Relaxed structures from a DFT study of Sn on Ga's site at the prismatic stacking fault on (11-20) in GaN (P63mc)

They can include metastable forms and reference structures, such as a clean host or a free molecule. Learned potentials proposed many of the starting structures, and made any amorphous part.

A guest at one site (Ga119N120Sn, charge +1), relaxed in r2SCAN:
240
Lattice="10.3685 0 0 0 11.0286 0 -2.5921 0 24.0629" pbc="T T T"
Ga 0.002 0.918 0.729
N 3.234 0.918 0.727
Ga 5.186 0.918 0.73
N 8.418 0.919 0.731
N 0.641 4.596 0.732
Ga 2.594 4.596 0.729
N 5.826 4.596 0.732
Ga 7.778 4.597 0.731
Ga 0.002 6.433 0.73
N 3.234 6.433 0.729
Ga 5.186 6.433 0.73
N 8.418 6.433 0.731
N 0.641 10.11 0.731
Ga 2.594 10.11 0.728
N 5.826 10.11 0.731
Ga 7.778 10.11 0.73
N 0.641 1.837 2.321
Ga 2.593 1.838 2.313
N 5.826 1.838 2.321
Ga 7.778 1.838 2.317
Ga 0.001 3.675 2.319
N 3.233 3.674 2.32
Ga 5.186 3.675 2.319
N 8.417 3.675 2.322
N 0.641 7.351 2.323
Ga 2.593 7.351 2.317
N 5.825 7.351 2.322
Ga 7.778 7.352 2.319
Ga 0.001 9.188 2.318
N 3.233 9.188 2.318
Ga 5.186 9.188 2.317
N 8.417 9.189 2.321
Ga -0.001 0.914 3.903
N 3.232 0.915 3.903
Ga 5.185 0.914 3.902
N 8.416 0.917 3.91
N 0.639 4.592 3.913
Ga 2.592 4.594 3.905
N 5.824 4.592 3.913
Ga 7.777 4.595 3.908
Ga 0 6.429 3.908
N 3.232 6.431 3.91
Ga 5.185 6.429 3.907
N 8.416 6.432 3.913
N 0.639 10.106 3.913
Ga 2.592 10.107 3.902
N 5.824 10.106 3.912
Ga 7.777 10.109 3.907
N 0.638 1.833 5.501
Ga 2.59 1.838 5.48
N 5.823 1.832 5.499
Ga 7.775 1.839 5.493
Ga -0.002 3.671 5.498
N 3.23 3.673 5.502
Ga 5.184 3.67 5.497
N 8.414 3.676 5.506
N 0.638 7.346 5.507
Ga 2.591 7.349 5.494
N 5.823 7.345 5.505
Ga 7.776 7.352 5.498
Ga -0.002 9.182 5.496
N 3.231 9.186 5.497
Ga 5.184 9.182 5.494
N 8.414 9.19 5.505
Ga -0.009 0.902 7.072
N 3.228 0.917 7.074
Ga 5.179 0.902 7.07
N 8.412 0.922 7.091
N 0.636 4.583 7.097
Ga 2.585 4.601 7.077
N 5.82 4.581 7.096
Ga 7.77 4.604 7.084
Ga -0.007 6.417 7.084
N 3.23 6.431 7.089
Ga 5.181 6.415 7.082
N 8.412 6.437 7.096
N 0.635 10.097 7.097
Ga 2.584 10.112 7.067
N 5.82 10.097 7.094
Ga 7.771 10.116 7.081
Ga 2.578 1.864 8.63
N 0.639 1.829 8.673
N 5.831 1.833 8.66
Ga 7.773 1.86 8.67
Ga -0.007 3.661 8.688
N 3.234 3.675 8.677
Ga 5.181 3.658 8.687
N 8.42 3.68 8.68
N 0.645 7.342 8.681
Ga 2.588 7.345 8.677
N 5.83 7.338 8.678
Ga 7.774 7.361 8.687
Ga -0.007 9.162 8.68
N 3.241 9.17 8.654
Ga 5.187 9.157 8.675
N 8.421 9.189 8.677
Ga -0.043 0.919 10.202
N 3.274 0.93 10.15
Ga 5.237 0.913 10.207
N 8.399 0.968 10.239
N 5.833 4.53 10.25
Ga 2.588 4.583 10.233
Ga 7.777 4.578 10.242
Ga -0.002 6.443 10.24
Ga 5.189 6.441 10.239
N 3.244 6.483 10.248
N 8.426 6.488 10.248
Ga 2.586 10.03 10.198
N 5.834 10.04 10.242
Ga 7.776 10.08 10.233
N 0.65 4.532 10.25
N 0.647 10.055 10.251
Ga 7.766 0.935 12.096
N 0.56 1.002 12.09
Sn 2.61 1.002 12.087
N 5.801 0.975 12.093
N 3.24 4.515 12.093
N 8.428 4.539 12.094
Ga -0.002 4.585 12.098
Ga 5.187 4.581 12.097
Ga 2.59 6.444 12.093
Ga 7.776 6.448 12.096
N 0.651 6.491 12.092
N 5.832 6.489 12.092
N 3.247 10.013 12.072
Ga -0.032 10.067 12.088
Ga 5.214 10.073 12.091
N 8.407 10.053 12.092
Ga -0.007 7.368 13.649
N 8.39 1.837 13.666
Ga -0.047 1.882 13.687
Ga 5.236 1.876 13.685
N 0.64 3.688 13.67
Ga 2.58 3.727 13.694
N 5.832 3.7 13.67
Ga 7.773 3.678 13.656
N 3.235 7.342 13.659
N 8.419 7.349 13.66
Ga 5.182 7.364 13.652
N 0.64 9.204 13.653
Ga 2.581 9.153 13.664
N 5.822 9.194 13.664
Ga 7.768 9.169 13.658
N 3.272 1.9 13.77
N 0.629 0.933 15.246
N 0.634 6.453 15.246
N 5.82 6.451 15.249
N 3.221 10.109 15.238
N 8.409 10.103 15.244
Ga 2.574 0.906 15.319
N 5.821 0.926 15.261
Ga 7.769 0.906 15.27
Ga -0.011 4.621 15.267
N 3.231 4.614 15.273
Ga 5.183 4.62 15.268
N 8.411 4.594 15.25
Ga 2.583 6.442 15.268
Ga 7.77 6.43 15.257
Ga -0.012 10.122 15.255
Ga 5.176 10.121 15.258
N 8.413 1.84 16.84
N 0.636 3.686 16.839
N 5.82 3.684 16.841
Ga 7.774 3.679 16.848
Ga -0.005 7.363 16.846
N 3.23 7.363 16.842
Ga 5.184 7.362 16.847
N 8.412 7.355 16.837
N 0.636 9.202 16.833
N 5.819 9.201 16.837
Ga 7.773 9.191 16.846
N 3.23 1.847 16.862
Ga 5.184 1.848 16.858
Ga -0.006 1.85 16.855
Ga 2.588 3.685 16.861
Ga 2.588 9.194 16.851
N 0.638 0.925 18.432
N 5.823 0.924 18.436
Ga 7.775 0.921 18.441
N -1.954 4.599 18.431
Ga -0.002 4.604 18.44
N 3.231 4.603 18.439
Ga 5.184 4.603 18.441
N 0.638 6.441 18.428
Ga 2.591 6.44 18.44
N 5.822 6.44 18.43
Ga 7.775 6.437 18.436
N -1.955 10.113 18.429
Ga -0.003 10.116 18.436
N 3.23 10.116 18.431
Ga 5.184 10.116 18.438
Ga 2.589 0.923 18.456
N -1.952 1.842 20.023
Ga -0.001 1.844 20.029
N 3.233 1.845 20.031
Ga 5.186 1.844 20.032
N 0.64 3.681 20.021
Ga 2.592 3.682 20.032
N 5.824 3.681 20.023
Ga 7.777 3.68 20.028
N -1.952 7.356 20.021
Ga 0 7.358 20.026
N 3.232 7.358 20.023
Ga 5.185 7.357 20.027
N 0.64 9.195 20.019
Ga 2.592 9.194 20.028
N 5.824 9.194 20.021
Ga 7.777 9.193 20.026
N 0.641 0.921 21.612
Ga 2.593 0.921 21.621
N 5.826 0.921 21.614
Ga 7.778 0.921 21.616
N -1.951 4.599 21.613
Ga 0.001 4.599 21.616
N 3.233 4.6 21.616
Ga 5.186 4.6 21.618
N 0.641 6.436 21.611
Ga 2.593 6.437 21.617
N 5.825 6.436 21.612
Ga 7.778 6.436 21.615
N -1.951 10.112 21.612
Ga 0.001 10.113 21.614
N 3.233 10.113 21.613
Ga 5.186 10.113 21.616
N -1.951 1.84 23.203
Ga 0.001 1.84 23.203
N 3.234 1.841 23.206
Ga 5.186 1.841 23.206
N 0.641 3.677 23.202
Ga 2.594 3.678 23.206
N 5.826 3.677 23.204
Ga 7.778 3.677 23.204
N -1.951 7.354 23.203
Ga 0.002 7.354 23.203
N 3.234 7.355 23.204
Ga 5.186 7.355 23.205
N 0.641 9.191 23.201
Ga 2.594 9.191 23.204
N 5.826 9.191 23.203
Ga 7.778 9.191 23.204

A guest at one site (Ga119N120Sn, charge +1), relaxed in r2SCAN:
240
Lattice="10.3685 0 0 0 11.0286 0 -2.5921 0 24.0629" pbc="T T T"
Ga 0.001 0.92 0.733
N 3.233 0.92 0.731
Ga 5.186 0.919 0.734
N 8.417 0.92 0.732
N 0.641 4.597 0.732
Ga 2.593 4.597 0.732
N 5.826 4.598 0.734
Ga 7.778 4.597 0.734
Ga 0.001 6.434 0.732
N 3.233 6.434 0.73
Ga 5.186 6.434 0.733
N 8.417 6.434 0.732
N 0.641 10.111 0.731
Ga 2.593 10.112 0.731
N 5.825 10.112 0.731
Ga 7.778 10.112 0.733
N 0.641 1.84 2.323
Ga 2.593 1.84 2.321
N 5.825 1.84 2.323
Ga 7.778 1.84 2.322
Ga 0.001 3.677 2.321
N 3.233 3.677 2.32
Ga 5.186 3.677 2.322
N 8.417 3.677 2.323
N 0.641 7.354 2.321
Ga 2.593 7.355 2.319
N 5.825 7.355 2.322
Ga 7.778 7.355 2.321
Ga 0.001 9.191 2.32
N 3.233 9.192 2.32
Ga 5.186 9.191 2.321
N 8.417 9.192 2.322
Ga 0.001 0.919 3.91
N 3.232 0.921 3.912
Ga 5.185 0.919 3.91
N 8.417 0.922 3.914
N 0.64 4.597 3.912
Ga 2.593 4.599 3.906
N 5.825 4.597 3.912
Ga 7.777 4.599 3.909
Ga 0.001 6.434 3.908
N 3.233 6.436 3.909
Ga 5.185 6.434 3.908
N 8.417 6.436 3.912
N 0.64 10.111 3.912
Ga 2.593 10.113 3.906
N 5.825 10.111 3.912
Ga 7.777 10.113 3.909
N 0.639 1.838 5.506
Ga 2.592 1.843 5.498
N 5.824 1.838 5.505
Ga 7.777 1.843 5.5
Ga -0.001 3.674 5.497
N 3.232 3.68 5.499
Ga 5.185 3.674 5.497
N 8.416 3.68 5.504
N 0.639 7.352 5.503
Ga 2.592 7.359 5.493
N 5.824 7.352 5.503
Ga 7.777 7.358 5.498
Ga 0 9.19 5.498
N 3.232 9.196 5.501
Ga 5.185 9.19 5.497
N 8.416 9.195 5.505
Ga -0.005 0.911 7.084
N 3.23 0.932 7.096
Ga 5.181 0.911 7.084
N 8.414 0.931 7.097
N 0.638 4.589 7.094
Ga 2.587 4.607 7.071
N 5.822 4.588 7.093
Ga 7.772 4.608 7.081
Ga -0.006 6.423 7.079
N 3.23 6.44 7.087
Ga 5.182 6.422 7.079
N 8.414 6.442 7.094
N 0.638 10.106 7.093
Ga 2.588 10.129 7.075
N 5.823 10.107 7.092
Ga 7.773 10.125 7.082
N 0.647 1.835 8.681
N 5.83 1.835 8.68
Ga 2.59 1.855 8.688
Ga 7.775 1.857 8.688
Ga -0.004 3.657 8.679
N 3.239 3.682 8.667
Ga 5.184 3.658 8.679
N 8.423 3.682 8.675
N 0.647 7.354 8.669
Ga 2.589 7.383 8.66
N 5.833 7.352 8.669
Ga 7.776 7.375 8.679
Ga -0.003 9.178 8.68
N 3.243 9.198 8.661
Ga 5.187 9.176 8.677
N 8.424 9.197 8.674
Ga 0.003 0.93 10.234
Ga 5.188 0.926 10.231
N 3.246 0.964 10.243
N 8.431 0.974 10.245
N 0.648 4.546 10.24
Ga 2.584 4.617 10.184
N 5.84 4.553 10.229
Ga 7.779 4.593 10.22
Ga 0.001 6.464 10.225
N 3.242 6.513 10.228
Ga 5.189 6.462 10.225
N 8.431 6.497 10.244
N 5.839 10.048 10.241
N 0.655 10.05 10.245
Ga 2.596 10.078 10.218
Ga 7.781 10.091 10.232
N 3.287 4.584 12.022
Ga 2.589 0.87 12.074
Ga 7.778 0.923 12.084
N 0.654 0.975 12.095
N 5.839 0.963 12.085
N 8.399 4.543 12.088
Ga -0.044 4.6 12.064
Ga 5.244 4.595 12.073
N 0.65 6.49 12.089
Ga 2.589 6.507 12.058
N 5.836 6.502 12.085
Ga 7.778 6.466 12.086
N 3.246 10.017 12.079
N 8.429 10.047 12.089
Ga 0 10.081 12.087
Ga 5.192 10.079 12.084
Ga -0.046 1.813 13.648
Ga 7.765 3.657 13.649
Ga -0.008 7.372 13.646
Ga 5.181 7.371 13.646
Ga 2.587 9.167 13.648
Ga 7.772 9.174 13.646
N 3.268 1.73 13.664
Ga 5.23 1.822 13.651
N 8.394 1.826 13.662
N 0.545 3.681 13.66
Sn 2.591 3.651 13.651
N 5.801 3.678 13.664
N 3.233 7.336 13.659
N 8.42 7.347 13.659
N 0.645 9.194 13.66
N 5.827 9.194 13.66
N 0.631 0.926 15.245
N 8.384 4.588 15.25
N 0.63 6.44 15.245
N 5.818 6.452 15.246
N 8.41 10.097 15.245
Ga 2.576 0.86 15.289
N 5.819 0.918 15.257
Ga 7.768 0.898 15.264
Ga -0.05 4.625 15.287
N 3.253 4.627 15.325
Ga 5.223 4.619 15.279
Ga 7.767 6.436 15.253
Ga 2.576 6.467 15.273
Ga -0.011 10.11 15.253
N 3.228 10.078 15.251
Ga 5.181 10.108 15.256
Ga -0.009 1.837 16.848
N 3.223 1.834 16.836
Ga 5.181 1.836 16.849
N 8.411 1.833 16.838
N 0.631 3.68 16.836
N 5.819 3.674 16.849
N 8.411 7.349 16.837
N 0.635 9.194 16.838
N 5.821 9.193 16.84
Ga 7.774 9.188 16.846
Ga 2.579 3.666 16.9
Ga 7.771 3.668 16.856
Ga -0.007 7.359 16.85
N 3.229 7.354 16.851
Ga 5.184 7.359 16.851
Ga 2.587 9.186 16.858
N 0.637 0.921 18.43
Ga 2.588 0.915 18.448
N 5.82 0.921 18.433
Ga 7.773 0.916 18.44
N -1.956 4.594 18.433
Ga -0.006 4.599 18.447
Ga 5.184 4.598 18.449
N 0.636 6.434 18.43
Ga 2.588 6.434 18.449
N 5.821 6.434 18.432
Ga 7.774 6.433 18.438
N -1.956 10.108 18.43
Ga -0.004 10.111 18.438
N 3.23 10.111 18.434
Ga 5.184 10.111 18.439
N 3.23 4.597 18.452
N -1.954 1.838 20.022
Ga -0.003 1.838 20.03
N 3.231 1.839 20.025
Ga 5.184 1.839 20.032
N 0.638 3.676 20.024
Ga 2.59 3.675 20.046
N 5.823 3.676 20.027
Ga 7.776 3.675 20.032
N -1.954 7.352 20.021
Ga -0.002 7.355 20.03
N 3.231 7.354 20.026
Ga 5.184 7.355 20.031
N 0.638 9.191 20.021
Ga 2.591 9.191 20.032
N 5.823 9.191 20.022
Ga 7.775 9.19 20.028
N 0.64 0.919 21.613
Ga 2.592 0.918 21.621
N 5.824 0.919 21.614
Ga 7.776 0.918 21.619
N -1.953 4.597 21.614
Ga -0.001 4.597 21.62
N 3.233 4.598 21.621
Ga 5.185 4.597 21.622
N 0.64 6.434 21.612
Ga 2.592 6.435 21.622
N 5.824 6.434 21.614
Ga 7.776 6.434 21.618
N -1.953 10.11 21.612
Ga 0 10.111 21.617
N 3.232 10.111 21.614
Ga 5.185 10.111 21.619
N -1.952 1.839 23.204
Ga 0.001 1.839 23.207
N 3.233 1.84 23.205
Ga 5.185 1.839 23.208
N 0.64 3.676 23.204
Ga 2.593 3.676 23.212
N 5.825 3.676 23.206
Ga 7.777 3.676 23.208
N -1.952 7.354 23.203
Ga 0.001 7.354 23.206
N 3.233 7.355 23.205
Ga 5.186 7.354 23.208
N 0.64 9.191 23.203
Ga 2.593 9.191 23.208
N 5.825 9.191 23.204
Ga 7.777 9.191 23.207

A guest at one site (Ga119N120Sn, charge +1), relaxed in r2SCAN:
240
Lattice="10.3685 0 0 0 11.0286 0 -2.5921 0 24.0629" pbc="T T T"
Ga 0.001 0.919 0.737
N 3.233 0.919 0.732
Ga 5.185 0.919 0.74
N 8.417 0.919 0.734
N 0.64 4.597 0.732
Ga 2.593 4.597 0.736
N 5.825 4.597 0.735
Ga 7.778 4.597 0.737
Ga 0.001 6.433 0.735
N 3.233 6.434 0.731
Ga 5.185 6.434 0.737
N 8.417 6.434 0.733
N 0.64 10.111 0.732
Ga 2.593 10.111 0.735
N 5.825 10.111 0.733
Ga 7.778 10.111 0.737
N 0.641 1.839 2.324
Ga 2.593 1.84 2.324
N 5.826 1.839 2.326
Ga 7.778 1.84 2.326
Ga 0.001 3.676 2.324
N 3.233 3.676 2.322
Ga 5.186 3.676 2.326
N 8.418 3.677 2.324
N 0.641 7.353 2.323
Ga 2.593 7.354 2.323
N 5.825 7.353 2.324
Ga 7.778 7.354 2.325
Ga 0.001 9.19 2.324
N 3.233 9.191 2.322
Ga 5.186 9.19 2.325
N 8.417 9.191 2.324
Ga 0.001 0.918 3.912
N 3.233 0.92 3.912
Ga 5.186 0.917 3.913
N 8.418 0.92 3.914
N 0.641 4.595 3.914
Ga 2.593 4.598 3.911
N 5.825 4.595 3.914
Ga 7.778 4.598 3.913
Ga 0.001 6.432 3.912
N 3.233 6.434 3.912
Ga 5.186 6.432 3.912
N 8.417 6.435 3.914
N 0.641 10.109 3.914
Ga 2.593 10.111 3.911
N 5.825 10.109 3.914
Ga 7.778 10.111 3.913
N 0.64 1.836 5.505
Ga 2.593 1.842 5.498
N 5.825 1.836 5.505
Ga 7.778 1.842 5.502
Ga 0.001 3.673 5.502
N 3.233 3.678 5.504
Ga 5.186 3.673 5.502
N 8.417 3.679 5.506
N 0.641 7.35 5.505
Ga 2.593 7.356 5.5
N 5.825 7.35 5.505
Ga 7.778 7.356 5.502
Ga 0.001 9.187 5.502
N 3.233 9.193 5.504
Ga 5.186 9.187 5.501
N 8.417 9.193 5.506
Ga -0.003 0.907 7.084
N 3.232 0.926 7.09
Ga 5.182 0.907 7.083
N 8.416 0.927 7.095
N 0.639 4.587 7.096
Ga 2.589 4.607 7.082
N 5.824 4.587 7.096
Ga 7.774 4.607 7.086
Ga -0.003 6.421 7.085
N 3.232 6.44 7.092
Ga 5.182 6.42 7.084
N 8.416 6.44 7.095
N 0.639 10.102 7.096
Ga 2.589 10.122 7.082
N 5.824 10.102 7.095
Ga 7.774 10.122 7.085
N 0.648 1.834 8.676
N 5.834 1.834 8.674
Ga 2.591 1.858 8.673
Ga 7.777 1.858 8.683
Ga -0.001 3.658 8.686
N 3.241 3.679 8.673
Ga 5.185 3.658 8.685
N 8.425 3.68 8.677
N 0.649 7.349 8.675
N 5.834 7.348 8.674
Ga 2.592 7.37 8.679
Ga 7.777 7.37 8.685
Ga -0.001 9.171 8.684
N 3.242 9.192 8.671
Ga 5.186 9.169 8.682
N 8.425 9.194 8.676
Ga 0 0.929 10.225
Ga 5.194 0.928 10.223
N 3.251 0.967 10.223
N 8.43 0.972 10.241
N 0.656 4.54 10.243
N 5.84 4.539 10.242
Ga 2.596 4.585 10.222
Ga 7.782 4.582 10.232
Ga 5.192 6.45 10.229
Ga 0.004 6.45 10.23
N 3.249 6.493 10.236
N 8.432 6.49 10.243
N 5.837 10.049 10.243
N 0.656 10.052 10.246
Ga 2.597 10.085 10.224
Ga 7.78 10.09 10.231
Ga 2.585 0.942 12.035
Ga 7.778 0.93 12.078
N 0.649 0.978 12.09
N 5.839 0.97 12.08
N 3.25 4.548 12.076
N 8.431 4.54 12.089
Ga 0.001 4.588 12.083
Ga 5.192 4.588 12.082
Ga 2.596 6.449 12.073
Ga 7.781 6.45 12.085
N 0.655 6.493 12.088
N 5.84 6.492 12.085
Ga 0 10.091 12.084
N 3.24 10.063 12.092
Ga 5.186 10.092 12.084
N 8.43 10.053 12.089
Ga -0.047 1.878 13.606
N 3.263 1.881 13.578
Ga 5.225 1.873 13.617
Ga 2.578 3.709 13.622
Ga 7.771 3.674 13.641
Ga -0.007 7.362 13.64
Ga 5.184 7.361 13.638
Ga 2.58 9.13 13.605
N 5.828 9.189 13.648
Ga 7.77 9.164 13.63
N 8.393 1.836 13.656
N 0.639 3.683 13.658
N 5.829 3.695 13.658
N 3.238 7.328 13.652
N 8.42 7.344 13.658
N 0.64 9.197 13.66
N 0.537 0.929 15.242
Sn 2.59 0.906 15.247
N 5.785 0.928 15.243
Ga 7.757 0.909 15.247
Ga -0.014 4.611 15.248
N 3.22 4.58 15.245
Ga 5.176 4.611 15.248
N 8.408 4.589 15.244
N 0.633 6.442 15.243
Ga 2.581 6.422 15.247
N 5.815 6.443 15.243
Ga 7.767 6.425 15.247
N 3.255 10.005 15.243
Ga -0.052 10.082 15.247
Ga 5.224 10.089 15.247
N 8.381 10.096 15.242
N 8.382 1.837 16.839
N 0.629 3.68 16.836
N 5.817 3.693 16.838
Ga 7.769 3.689 16.841
Ga -0.009 7.346 16.841
N 3.227 7.329 16.841
Ga 5.182 7.345 16.843
N 8.409 7.346 16.835
N 0.629 9.194 16.833
N 5.818 9.187 16.845
Ga 7.769 9.18 16.85
Ga -0.048 1.861 16.872
N 3.253 1.88 16.915
Ga 5.226 1.856 16.866
Ga 2.577 3.723 16.864
Ga 2.578 9.143 16.872
N 0.63 0.923 18.428
N 5.818 0.917 18.441
Ga 7.77 0.913 18.447
N -1.958 4.595 18.432
Ga -0.009 4.602 18.443
N 3.229 4.602 18.447
Ga 5.183 4.603 18.444
N 0.634 6.437 18.431
N 5.82 6.437 18.433
Ga 7.772 6.434 18.438
N -1.959 10.108 18.43
Ga -0.01 10.108 18.438
N 3.221 10.109 18.427
Ga 5.179 10.108 18.44
Ga 2.578 0.913 18.491
Ga 2.586 6.434 18.45
N -1.957 1.839 20.024
Ga -0.007 1.842 20.038
N 3.229 1.842 20.042
Ga 5.184 1.841 20.04
N 0.635 3.677 20.022
Ga 2.587 3.679 20.041
N 5.82 3.677 20.024
Ga 7.773 3.677 20.03
N -1.956 7.354 20.022
Ga -0.005 7.355 20.03
N 3.229 7.357 20.026
Ga 5.183 7.355 20.031
N 0.636 9.193 20.02
Ga 2.588 9.189 20.038
N 5.819 9.193 20.023
Ga 7.772 9.19 20.031
N 0.637 0.919 21.615
Ga 2.589 0.919 21.637
N 5.823 0.919 21.618
Ga 7.775 0.919 21.624
N -1.955 4.596 21.613
Ga -0.003 4.598 21.622
N 3.23 4.599 21.619
Ga 5.184 4.598 21.623
N 0.638 6.435 21.612
Ga 2.59 6.435 21.624
N 5.822 6.435 21.614
Ga 7.775 6.434 21.62
N -1.955 10.11 21.613
Ga -0.003 10.11 21.621
N 3.23 10.112 21.616
Ga 5.184 10.111 21.622
N -1.953 1.84 23.206
Ga -0.001 1.84 23.212
N 3.232 1.841 23.212
Ga 5.185 1.84 23.214
N 0.639 3.677 23.204
Ga 2.592 3.678 23.214
N 5.824 3.677 23.206
Ga 7.776 3.677 23.21
N -1.953 7.353 23.204
Ga -0.001 7.354 23.209
N 3.232 7.354 23.206
Ga 5.185 7.354 23.21
N 0.639 9.191 23.203
Ga 2.592 9.19 23.212
N 5.824 9.191 23.205
Ga 7.776 9.19 23.21

A guest at one site (Ga119N120Sn, charge +1), relaxed in r2SCAN:
240
Lattice="10.3685 0 0 0 11.0286 0 -2.5921 0 24.0629" pbc="T T T"
Ga 0 0.919 0.739
N 3.232 0.92 0.733
Ga 5.184 0.919 0.742
N 8.416 0.92 0.734
N 0.64 4.597 0.734
Ga 2.591 4.598 0.741
N 5.825 4.599 0.741
Ga 7.778 4.598 0.743
Ga 0 6.434 0.739
N 3.232 6.434 0.733
Ga 5.184 6.435 0.743
N 8.416 6.434 0.735
N 0.64 10.111 0.733
Ga 2.592 10.111 0.738
N 5.824 10.112 0.735
Ga 7.777 10.111 0.74
N 0.641 1.839 2.324
Ga 2.593 1.84 2.327
N 5.825 1.84 2.326
Ga 7.778 1.84 2.329
Ga 0.001 3.676 2.328
N 3.233 3.677 2.325
Ga 5.185 3.676 2.332
N 8.418 3.677 2.327
N 0.641 7.354 2.324
Ga 2.593 7.355 2.327
N 5.825 7.355 2.327
Ga 7.778 7.355 2.329
Ga 0.001 9.191 2.327
N 3.233 9.192 2.324
Ga 5.185 9.191 2.329
N 8.417 9.192 2.325
Ga 0.002 0.919 3.916
N 3.233 0.921 3.915
Ga 5.186 0.919 3.917
N 8.418 0.921 3.916
N 0.641 4.596 3.915
Ga 2.594 4.599 3.915
N 5.826 4.597 3.917
Ga 7.778 4.599 3.917
Ga 0.002 6.433 3.916
N 3.233 6.436 3.914
Ga 5.186 6.434 3.917
N 8.418 6.436 3.916
N 0.641 10.11 3.915
Ga 2.594 10.113 3.915
N 5.826 10.111 3.916
Ga 7.778 10.113 3.917
N 0.641 1.837 5.507
Ga 2.594 1.843 5.504
N 5.826 1.837 5.508
Ga 7.779 1.843 5.506
Ga 0.002 3.674 5.505
N 3.234 3.68 5.505
Ga 5.186 3.674 5.506
N 8.418 3.68 5.507
N 0.641 7.352 5.507
Ga 2.594 7.358 5.504
N 5.826 7.352 5.508
Ga 7.779 7.358 5.506
Ga 0.002 9.189 5.505
N 3.234 9.195 5.506
Ga 5.186 9.189 5.506
N 8.418 9.195 5.508
Ga -0.001 0.909 7.089
N 3.233 0.928 7.096
Ga 5.183 0.908 7.089
N 8.417 0.928 7.098
N 0.641 4.59 7.096
Ga 2.591 4.61 7.084
N 5.825 4.59 7.096
Ga 7.775 4.609 7.088
Ga -0.002 6.423 7.088
N 3.233 6.443 7.095
Ga 5.183 6.423 7.089
N 8.417 6.443 7.098
N 0.641 10.104 7.097
Ga 2.591 10.124 7.087
N 5.825 10.104 7.097
Ga 7.775 10.123 7.089
N 0.65 1.835 8.678
N 5.835 1.835 8.678
Ga 2.594 1.859 8.686
Ga 7.778 1.858 8.689
Ga 0.001 3.658 8.685
N 3.244 3.681 8.671
Ga 5.187 3.658 8.685
N 8.427 3.681 8.676
N 0.65 7.351 8.677
Ga 2.594 7.376 8.684
N 5.835 7.351 8.677
Ga 7.779 7.374 8.688
Ga 0.002 9.174 8.688
N 3.243 9.198 8.676
Ga 5.187 9.174 8.688
N 8.427 9.197 8.678
Ga 0.007 0.935 10.234
Ga 5.192 0.935 10.233
N 3.25 0.979 10.243
N 8.434 0.977 10.245
N 0.658 4.541 10.241
N 5.843 4.541 10.239
Ga 2.598 4.587 10.219
Ga 7.784 4.583 10.231
Ga 0.006 6.451 10.232
N 3.251 6.493 10.238
Ga 5.193 6.45 10.231
N 8.434 6.491 10.245
N 0.658 10.056 10.245
Ga 2.599 10.097 10.231
N 5.842 10.055 10.244
Ga 7.784 10.096 10.234
Ga 2.597 0.932 12.08
Ga 7.781 0.933 12.086
N 0.657 0.977 12.091
N 5.839 0.976 12.089
N 3.251 4.539 12.068
N 8.432 4.539 12.087
Ga 0.002 4.581 12.078
Ga 5.193 4.579 12.076
Ga 7.781 6.449 12.086
N 0.656 6.487 12.089
Ga 2.596 6.45 12.074
N 5.84 6.486 12.088
Ga 0.004 10.096 12.086
N 3.25 10.058 12.086
Ga 5.192 10.096 12.085
N 8.432 10.055 12.09
Ga -0.008 1.852 13.636
Ga 5.181 1.852 13.635
Ga 2.578 3.647 13.581
N 5.83 3.676 13.647
Ga 7.772 3.652 13.626
Ga -0.007 7.375 13.629
N 3.24 7.353 13.64
Ga 5.185 7.375 13.629
Ga 2.587 9.172 13.623
Ga 7.774 9.173 13.635
N 3.233 1.831 13.662
N 8.42 1.831 13.658
N 0.64 3.682 13.659
N 8.421 7.347 13.656
N 0.645 9.196 13.656
N 5.831 9.196 13.654
N 0.629 0.926 15.244
Ga 2.575 0.861 15.211
N 5.817 0.918 15.233
Ga 7.766 0.898 15.233
Ga -0.051 4.625 15.209
N 3.253 4.63 15.159
Ga 5.223 4.62 15.216
N 8.382 4.588 15.238
N 0.629 6.441 15.24
Ga 7.767 6.436 15.241
Ga 2.575 6.47 15.218
N 5.818 6.454 15.239
Ga -0.012 10.11 15.241
N 3.227 10.078 15.236
Ga 5.179 10.109 15.239
N 8.409 10.097 15.241
N 3.253 1.738 16.834
Ga -0.049 1.8 16.835
Ga 5.226 1.808 16.836
N 8.382 1.829 16.834
N 0.539 3.679 16.833
Sn 2.594 3.672 16.835
N 5.785 3.679 16.834
Ga 7.761 3.673 16.835
N 3.221 7.339 16.833
N 8.408 7.349 16.834
Ga -0.011 7.357 16.835
Ga 5.179 7.357 16.835
N 0.633 9.192 16.834
Ga 2.584 9.184 16.835
N 5.815 9.193 16.834
Ga 7.77 9.189 16.835
N 0.629 0.919 18.427
N 5.818 0.912 18.438
Ga 7.769 0.909 18.443
N -1.986 4.595 18.432
N 0.629 6.434 18.429
N 5.818 6.447 18.431
Ga 7.769 6.446 18.433
N -1.96 10.104 18.429
Ga -0.01 10.1 18.433
N 3.227 10.086 18.434
Ga 5.182 10.099 18.436
Ga 2.577 0.872 18.465
Ga -0.048 4.615 18.465
N 3.254 4.638 18.51
Ga 5.226 4.61 18.458
Ga 2.577 6.48 18.455
N -1.958 1.836 20.022
Ga -0.009 1.835 20.031
N 3.222 1.838 20.019
Ga 5.18 1.835 20.032
N 0.63 3.678 20.02
N 5.819 3.672 20.033
Ga 7.77 3.67 20.04
N -1.958 7.352 20.023
Ga -0.008 7.357 20.035
N 3.229 7.359 20.038
Ga 5.183 7.358 20.036
N 0.635 9.192 20.023
Ga 2.586 9.191 20.042
N 5.82 9.192 20.025
Ga 7.773 9.191 20.03
Ga 2.578 3.669 20.083
N 0.636 0.921 21.613
Ga 2.588 0.917 21.63
N 5.819 0.921 21.615
Ga 7.773 0.918 21.623
N -1.956 4.595 21.616
Ga -0.007 4.598 21.63
N 3.23 4.599 21.634
Ga 5.184 4.598 21.632
N 0.636 6.434 21.614
Ga 2.587 6.436 21.633
N 5.82 6.433 21.616
Ga 7.773 6.434 21.622
N -1.956 10.11 21.614
Ga -0.005 10.111 21.622
N 3.229 10.113 21.618
Ga 5.183 10.111 21.623
N -1.955 1.839 23.205
Ga -0.003 1.839 23.213
N 3.23 1.84 23.208
Ga 5.184 1.839 23.214
N 0.638 3.676 23.207
Ga 2.59 3.676 23.229
N 5.823 3.676 23.21
Ga 7.775 3.676 23.216
N -1.954 7.353 23.205
Ga -0.002 7.355 23.213
N 3.231 7.355 23.21
Ga 5.184 7.355 23.215
N 0.638 9.192 23.205
Ga 2.591 9.192 23.216
N 5.822 9.191 23.206
Ga 7.775 9.191 23.212
